Relaxed surfaces of InAsS3 (Cm)

Miller indices refer to the conventional cell with roughly a = 18.3 Å, b = 3.7 Å, c = 6.4 Å, beta = 96.6°. A slab's termination, or an adsorbate's site, needn't be the most stable one. Unless it was free, the lattice is the bulk crystal's, which may come from another functional.

A (100) slab (4 As, 4 In and 12 S atoms), relaxed in r2SCAN+rVV10 with the first 8 atoms held:
20
Lattice="3.685 0 0 0 6.331 0 0 0 29.9293" pbc="T T F"
In 1.842 1.214 11.941
As 0 4.388 12.288
S 0 0.089 13.391
S 1.842 3.371 13.504
S 1.842 5.565 16.425
S 0 2.27 16.523
As 0 0.244 17.64
In 1.842 3.402 17.975
S 0 0.203 7.159
S 1.842 3.251 7.269
As 1.842 1.22 8.37
In 0 4.375 8.729
S 0 2.17 10.346
S 1.842 5.335 10.321
S 1.842 1.196 19.604
S 0 4.359 19.573
In 0 0.236 21.196
As 1.842 3.412 21.548
S 1.842 5.442 22.652
S 0 2.397 22.761

A (010) slab (12 As, 12 In and 36 S atoms), relaxed in r2SCAN+rVV10 with the first 20 atoms held:
60
Lattice="6.331 0 0 -1.9533 18.5106 0 0 0 23.5525" pbc="T T F"
S 4.122 0.008 10.855
As 0.01 1.955 10.855
S 2.042 3.058 10.855
S 4.224 6.19 10.855
As 2.197 7.307 10.855
S -0.024 9.246 10.855
In 2.191 10.863 10.855
S 4.348 12.426 10.855
S 0.21 15.347 10.855
In 4.378 16.898 10.855
In 3.167 1.608 12.697
S 5.325 3.171 12.697
S 1.187 6.092 12.697
In 5.355 7.642 12.697
S 3.145 9.263 12.697
As -0.967 11.21 12.697
S 1.066 12.313 12.697
S 3.247 15.445 12.697
As 1.22 16.563 12.697
S -1.001 18.501 12.697
S 1.275 10.908 5.874
S 3.953 16.679 5.899
S 1.185 15.085 6.498
S 4.912 12.76 6.605
S 2.159 2.21 6.928
S 4.427 7.019 6.962
As 2.423 7.879 7.311
As 0.221 1.244 7.364
In 2.917 11.75 7.473
In -0.987 15.387 7.476
As 2.373 16.692 7.475
As -0.129 11.131 7.597
S 5.479 2.859 8.825
S 1.39 6.343 8.787
S 3.245 9.475 8.796
S -0.817 18.298 8.865
S 1.122 12.463 9.007
S 3.425 15.297 9.045
In 3.166 1.595 9.119
In 5.431 7.604 9.151
In 2.189 10.85 14.433
In 4.455 16.86 14.402
S 2.099 3.208 14.546
S 4.402 6.042 14.507
S 0.159 9.043 14.687
S 4.502 12.115 14.728
S 4.222 0.22 14.757
S 0.414 15.599 14.766
As 0.848 1.876 15.955
In 3.893 2.494 16.079
In -0.011 6.131 16.076
As 3.349 7.437 16.077
As -0.756 10.499 16.188
As 1.446 17.134 16.241
S 1.182 11.465 16.625
S 3.451 16.274 16.591
S 5.889 3.505 16.948
S 2.162 5.83 17.054
S 2.251 1.653 17.678
S 4.929 7.423 17.653

A (310) slab (8 As, 8 In and 24 S atoms), relaxed in r2SCAN+rVV10 with the first 14 atoms held:
40
Lattice="6.331 0 0 -0.9767 10.7803 0 0 0 26.5755" pbc="T T F"
S 1.187 4.286 10.873
In 5.355 5.617 11.668
In 2.191 9.326 11.738
S 4.224 3.425 12.505
S 3.145 7.008 12.499
S 4.348 10.668 12.539
As 2.197 4.384 13.078
As 5.364 8.68 13.497
S 1.187 2.396 14.037
S -0.024 6.049 14.072
S 1.066 9.627 14.063
In 5.355 3.727 14.832
In 2.191 7.437 14.901
S 4.348 8.779 15.703
As 0.082 1.037 7.164
S 2.031 2.075 7.224
S 0.059 9.781 7.589
S 1.03 6.123 7.8
In 5.443 7.578 8.622
In 3.126 0.439 8.725
S 5.407 1.661 9.216
S 4.179 5.409 9.221
S 3.165 8.964 9.283
As 2.098 6.277 9.751
As 5.356 10.496 10.418
S 2.026 0.764 10.98
S -0.022 8.001 10.968
S 4.207 1.505 15.581
S 3.148 5.061 15.608
As 2.187 2.571 16.156
As 5.271 6.782 16.824
S 0 4.081 17.281
S 1.272 0.619 17.36
S 1.026 7.642 17.356
In 5.313 1.824 17.834
In 2.287 5.484 17.956
S 4.218 6.93 18.778
S 3.231 3.286 18.981
S 4.209 0.207 19.349
As 2.267 1.255 19.41

A (401) slab (6 As, 6 In and 18 S atoms), relaxed in r2SCAN+rVV10 with the first 12 atoms held:
30
Lattice="3.685 0 0 1.8425 16.4825 0 0 0 26.9345" pbc="T T F"
In 3.685 6.19 11.681
S 1.842 4.445 12.249
As 3.685 13.431 12.297
S 3.685 15.735 12.511
S 3.685 10.504 12.655
As 1.842 8.621 13.751
S 3.685 7.098 14.186
S 3.685 2.033 14.28
In 1.842 15.856 14.348
S 1.842 13.117 14.449
In 3.685 11.429 15.236
S 1.842 9.684 15.804
S 1.843 8.701 6.714
As 3.686 8.394 8.146
S 3.687 10.537 9.003
As 1.843 3.34 10.24
S 3.684 1.923 10.606
S 1.843 7.642 10.708
S 1.849 13.245 10.734
In 1.844 10.523 10.792
As 1.843 2.351 15.83
S 1.844 4.512 16.032
S 3.685 15.663 16.175
As 1.844 13.817 17.353
S 3.684 12.299 17.781
In 3.684 4.615 18.163
In 1.844 0.231 18.513
S 3.686 1.942 18.459
S 1.844 15.004 19.335
S 1.841 5.521 19.407
